Relaxed surfaces of ZnCd4S5 (Cmc21)

Miller indices refer to the conventional cell with roughly a = 20.4 Å, b = 7.1 Å, c = 6.7 Å. A slab's termination, or an adsorbate's site, needn't be the most stable one. Unless it was free, the lattice is the bulk crystal's, which may come from another functional.

A (100) slab (8 Cd, 10 S and 2 Zn atoms), relaxed in r2SCAN:
20
Lattice="6.6367 0 0 0 7.0742 0 0 0 22.5654" pbc="T T F"
S 0.779 2.178 7.044
S 4.097 4.896 7.044
Cd 3.086 2.741 7.649
Cd 6.404 4.333 7.649
Cd 0.108 1.184 9.262
Cd 3.427 5.89 9.262
S 4.17 1.263 9.388
S 0.852 5.811 9.388
Zn 3.422 2.416 11.283
S 1.046 2.491 11.283
S 4.364 4.583 11.283
Zn 0.104 4.659 11.283
S 4.17 1.263 13.177
S 0.852 5.811 13.177
Cd 0.108 1.184 13.304
Cd 3.427 5.89 13.304
Cd 3.086 2.741 14.916
Cd 6.404 4.333 14.916
S 0.779 2.178 15.521
S 4.097 4.896 15.521

A (110) slab (16 Cd, 20 S and 4 Zn atoms), relaxed in r2SCAN with the first 16 atoms held:
40
Lattice="6.6367 0 0 0 10.8542 0 0 0 27.0013" pbc="T T F"
Cd 0.009 2.23 11.233
S 4.094 2.184 11.283
S 0.785 4.621 11.579
Cd 3.325 4.581 11.648
Cd 0.009 9.406 12.501
S 4.094 9.473 12.512
Zn 3.342 0.783 13.005
S 0.984 0.824 13.123
Cd 0.007 5.349 13.878
S 4.104 5.423 13.908
S 0.785 7.736 14.247
Cd 3.325 7.81 14.277
S 4.303 1.481 15.031
Zn 0.024 1.522 15.149
S 0.775 3.686 15.643
Cd 3.327 3.753 15.653
S 4.018 2.947 7.016
S 0.71 5.531 7.431
Cd 6.35 3.302 7.654
Cd 3.038 4.977 7.958
S 4.273 9.965 8.271
S 0.799 1.4 8.938
Cd 3.407 1.379 8.897
Zn 6.34 10.251 8.998
Cd 0.004 6.247 9.734
S 4.088 6.218 9.867
S 0.789 8.647 10.199
Cd 3.358 8.662 10.187
Cd 0.039 8.477 16.575
S 4.116 8.519 16.577
S 0.769 0.077 16.833
Cd 3.331 0.063 16.955
Cd 3.021 6.732 17.91
S 4.127 4.492 17.977
Cd 0.094 4.675 17.972
S 0.693 7.043 18.513
Cd 6.389 1.286 18.793
Zn 3.03 2.796 19.107
S 4.029 0.799 19.26
S 0.949 3.162 19.813

A (530) slab (40 Cd, 50 S and 10 Zn atoms), relaxed in r2SCAN:
100
Lattice="6.6367 0 0 0 35.5035 0 0 0 22.8534" pbc="T T F"
S 4.08 5.85 7.135
S 0.765 15.435 7.1
S 4.109 27.013 7.142
S 0.779 29.659 7.105
S 0.777 8.543 7.154
S 4.089 20.228 7.204
S 4.348 34.175 7.206
S 0.764 1.11 7.259
S 4.099 12.714 7.369
S 1.055 22.706 7.451
Cd 6.411 6.37 7.679
Cd 3.099 8.019 7.749
Cd 3.067 14.909 7.741
Cd 6.441 27.492 7.73
Cd 3.106 29.178 7.691
Cd 3.124 0.714 7.79
Cd 6.43 13.303 7.845
Cd 6.439 20.622 7.77
Zn 6.436 34.676 7.841
Zn 3.185 22.159 7.908
Cd 0.088 30.803 9.234
S 0.84 4.732 9.258
Cd 3.405 4.702 9.272
Cd 0.076 16.508 9.274
S 4.149 16.537 9.33
S 0.838 18.936 9.333
Cd 3.395 18.972 9.282
S 4.393 23.555 9.282
Cd 3.416 25.919 9.297
S 0.85 33.247 9.309
Cd 3.43 33.162 9.325
Cd 0.08 2.301 9.376
Cd 0.094 9.572 9.351
S 4.159 9.595 9.406
Zn 3.431 11.834 9.399
Zn 0.148 23.657 9.355
S 0.845 25.904 9.389
S 4.166 30.728 9.36
S 4.148 2.262 9.495
S 1.048 11.933 9.551
S 4.353 12.903 11.307
Zn 3.408 1.194 11.442
Cd 0.075 5.858 11.391
S 4.157 5.895 11.411
S 0.839 8.288 11.443
Zn 0.09 12.99 11.412
S 0.822 15.243 11.405
Cd 3.394 15.28 11.407
Cd 0.074 20.176 11.408
Cd 3.404 22.525 11.394
S 0.84 22.62 11.363
Cd 3.392 29.511 11.446
S 0.837 29.599 11.382
Cd 0.075 34.407 11.447
S 4.14 34.445 11.448
S 1.035 1.28 11.547
Cd 3.394 8.325 11.462
S 4.155 20.088 11.471
S 4.159 27.068 11.491
Cd 0.086 27.162 11.46
S 4.367 2.251 13.303
S 0.841 4.589 13.448
S 0.83 11.922 13.358
Zn 0.112 2.35 13.455
Cd 3.412 4.612 13.502
Cd 3.399 11.883 13.477
S 4.168 16.44 13.545
Cd 0.112 16.525 13.529
S 0.848 18.96 13.493
S 4.164 23.783 13.464
Zn 3.467 26.03 13.499
S 4.156 30.751 13.52
S 0.831 33.15 13.523
Cd 0.086 9.482 13.581
S 4.159 9.452 13.595
Cd 3.407 18.884 13.619
Cd 0.098 23.769 13.556
S 1.075 26.132 13.571
Cd 0.076 30.715 13.572
Cd 3.394 33.179 13.579
Zn 6.503 27.529 14.946
Cd 3.112 0.881 15.009
Zn 3.117 15.012 15.012
Cd 6.417 6.165 15.104
Cd 6.442 13.47 15.064
Cd 3.123 22.195 15.123
Cd 3.121 29.066 15.083
Cd 6.385 34.779 15.112
Cd 3.092 7.814 15.175
Cd 6.424 20.509 15.162
S 4.373 26.982 15.402
S 0.781 1.47 15.484
S 4.083 13.074 15.594
S 1.03 15.513 15.648
S 0.771 29.459 15.649
S 4.095 5.64 15.699
S 0.762 8.334 15.718
S 4.097 20.028 15.748
S 0.791 22.674 15.711
S 4.084 34.252 15.753

A (510) slab (24 Cd, 30 S and 6 Zn atoms), relaxed in r2SCAN:
60
Lattice="6.6367 0 0 0 20.4469 0 0 0 23.0057" pbc="T T F"
S 0.727 0.131 7.022
S 0.719 16.344 7.027
S 0.737 12.188 7.086
S 0.727 8.057 7.349
S 1.005 4.321 7.377
Cd 2.998 0.15 7.845
Cd 2.993 16.4 7.83
Cd 2.994 12.21 7.948
Cd 3.044 8.072 8.04
Zn 3.099 4.211 8.076
Cd 0.089 18.463 8.213
Cd 0.121 2.183 8.34
Cd 0.097 14.28 8.322
S 4.175 2.247 8.548
Zn 0.156 6.147 8.504
Cd 0.105 10.206 8.492
S 4.167 18.492 8.523
S 4.37 6.032 8.631
S 4.166 14.326 8.571
S 4.171 10.179 8.812
S 0.881 18.375 10.702
S 0.882 2.056 10.828
S 0.874 6.211 10.784
S 0.849 14.182 10.835
S 1.057 10.395 10.925
Cd 3.423 2.134 11.021
Cd 3.428 6.209 11.05
Cd 3.405 14.234 11.033
Cd 3.418 18.4 10.992
Zn 3.419 10.272 11.058
Zn 0.101 12.266 11.948
Cd 0.1 4.137 12.014
Cd 0.087 8.303 11.973
Cd 0.11 16.329 11.956
Cd 0.104 20.404 11.985
S 4.375 12.143 12.081
S 4.2 0.035 12.178
S 4.167 8.356 12.17
S 4.193 16.327 12.222
S 4.199 4.162 12.304
S 0.852 12.359 14.193
S 0.848 8.211 14.435
S 1.051 16.505 14.375
S 0.849 4.046 14.483
Cd 3.423 12.332 14.514
Zn 3.474 16.391 14.502
S 0.857 20.291 14.457
Cd 3.416 8.258 14.683
Cd 3.44 20.354 14.666
Cd 3.408 4.075 14.793
Zn 6.418 18.326 14.93
Cd 6.362 14.465 14.965
Cd 6.312 10.327 15.058
Cd 6.317 1.94 15.16
Cd 6.311 6.138 15.175
S 4.324 18.217 15.629
S 4.045 14.481 15.656
S 4.055 10.349 15.92
S 4.045 1.96 15.983
S 4.037 6.194 15.979

A (010) slab (24 Cd, 30 S and 6 Zn atoms), relaxed in r2SCAN:
60
Lattice="6.6367 0 0 0 20.5234 0 0 0 22.9731" pbc="T T F"
S 4.318 0 7.14
S 4.035 4.09 7.121
S 4.035 16.433 7.121
S 4.056 8.386 7.243
S 4.056 12.137 7.243
Cd 6.329 4.019 7.878
Cd 6.329 16.505 7.878
Zn 6.354 0 7.981
Cd 6.359 8.294 7.977
Cd 6.359 12.23 7.977
Cd 3.428 6.207 8.324
Cd 3.428 14.317 8.324
Cd 3.43 1.995 8.373
Cd 3.43 18.528 8.373
S 0.856 6.133 8.526
Zn 3.456 10.262 8.451
S 0.856 14.391 8.526
S 0.841 1.905 8.577
S 0.841 18.619 8.577
S 1.056 10.262 8.775
S 4.396 10.262 10.673
S 4.188 6.153 10.814
S 4.188 14.37 10.814
S 4.171 1.909 10.881
S 4.171 18.614 10.881
Cd 0.098 6.201 10.985
Zn 0.117 10.262 10.965
Cd 0.098 14.322 10.985
Cd 0.088 1.974 11.058
Cd 0.088 18.549 11.058
Cd 3.407 8.288 11.915
Cd 3.407 12.236 11.915
Zn 3.435 0 12.008
Cd 3.416 4.06 11.988
Cd 3.416 16.463 11.988
S 0.852 8.353 12.092
S 0.852 12.171 12.092
S 0.869 4.108 12.159
S 0.869 16.415 12.159
S 1.078 0 12.3
S 4.374 0 14.198
S 4.174 4.129 14.447
S 4.16 8.357 14.396
S 4.16 12.166 14.396
S 4.174 16.395 14.447
Zn 0.137 0 14.522
Cd 0.11 4.055 14.649
Cd 0.111 8.266 14.6
Cd 0.111 12.257 14.6
Cd 0.11 16.469 14.649
Cd 3.04 1.968 14.996
Zn 3.036 10.262 14.992
Cd 3.04 18.555 14.996
Cd 3.01 6.243 15.096
Cd 3.01 14.28 15.096
S 0.737 1.876 15.73
S 0.737 18.648 15.73
S 0.999 10.262 15.834
S 0.716 6.172 15.852
S 0.716 14.352 15.852

A (310) slab (24 Cd, 30 S and 6 Zn atoms), relaxed in r2SCAN:
60
Lattice="6.6367 0 0 0 14.7615 0 0 0 28.6799" pbc="T T F"
S 0.728 5.086 7.093
S 4.32 2.725 7.695
Cd 3.073 4.835 7.725
S 0.734 9.15 7.834
Zn 6.408 3.381 8.18
Cd 2.997 8.934 8.649
Cd 0.098 6.909 8.737
S 0.725 13.122 8.768
S 4.158 6.757 8.976
Cd 3.01 12.987 9.538
Cd 0.103 10.823 9.599
S 4.169 10.801 9.818
Cd 3.387 2.332 9.999
S 0.817 2.381 9.966
Cd 0.046 14.747 10.529
S 4.147 0.041 10.787
S 1.033 6.419 11.13
Zn 3.397 6.288 11.165
Cd 0.07 4.122 11.684
S 4.146 4.136 11.681
S 0.824 10.117 12.015
Cd 3.378 10.133 12.174
S 4.365 7.838 12.639
Zn 0.097 7.969 12.619
S 0.832 14.173 12.915
Cd 3.365 14.155 13.127
Cd 0.08 11.88 13.698
S 4.16 11.851 13.874
S 0.851 3.406 13.978
Cd 3.39 3.505 14.023
Cd 0.071 1.086 14.657
S 4.169 1.185 14.702
S 0.842 7.502 14.806
Cd 3.399 7.472 14.982
Cd 0.047 5.197 15.553
S 4.151 5.18 15.765
S 1.046 11.514 16.041
Zn 3.415 11.383 16.061
Cd 0.06 9.219 16.506
S 4.142 9.236 16.665
S 0.828 0.455 16.999
Cd 3.388 0.469 16.996
S 4.351 12.934 17.55
Zn 0.079 13.064 17.515
S 0.828 4.55 17.893
Cd 3.365 4.605 18.151
S 4.135 2.21 18.714
Cd 0.069 2.259 18.681
S 0.851 8.552 18.861
Cd 6.328 6.366 19.142
Cd 3.422 8.529 19.081
S 0.839 12.596 19.704
S 4.043 6.231 19.912
Cd 3.416 12.443 19.943
Cd 6.316 10.418 20.031
Zn 3.089 1.21 20.5
S 4.052 10.202 20.846
S 1.002 1.866 20.985
Cd 6.391 14.517 20.955
S 4.047 14.266 21.587
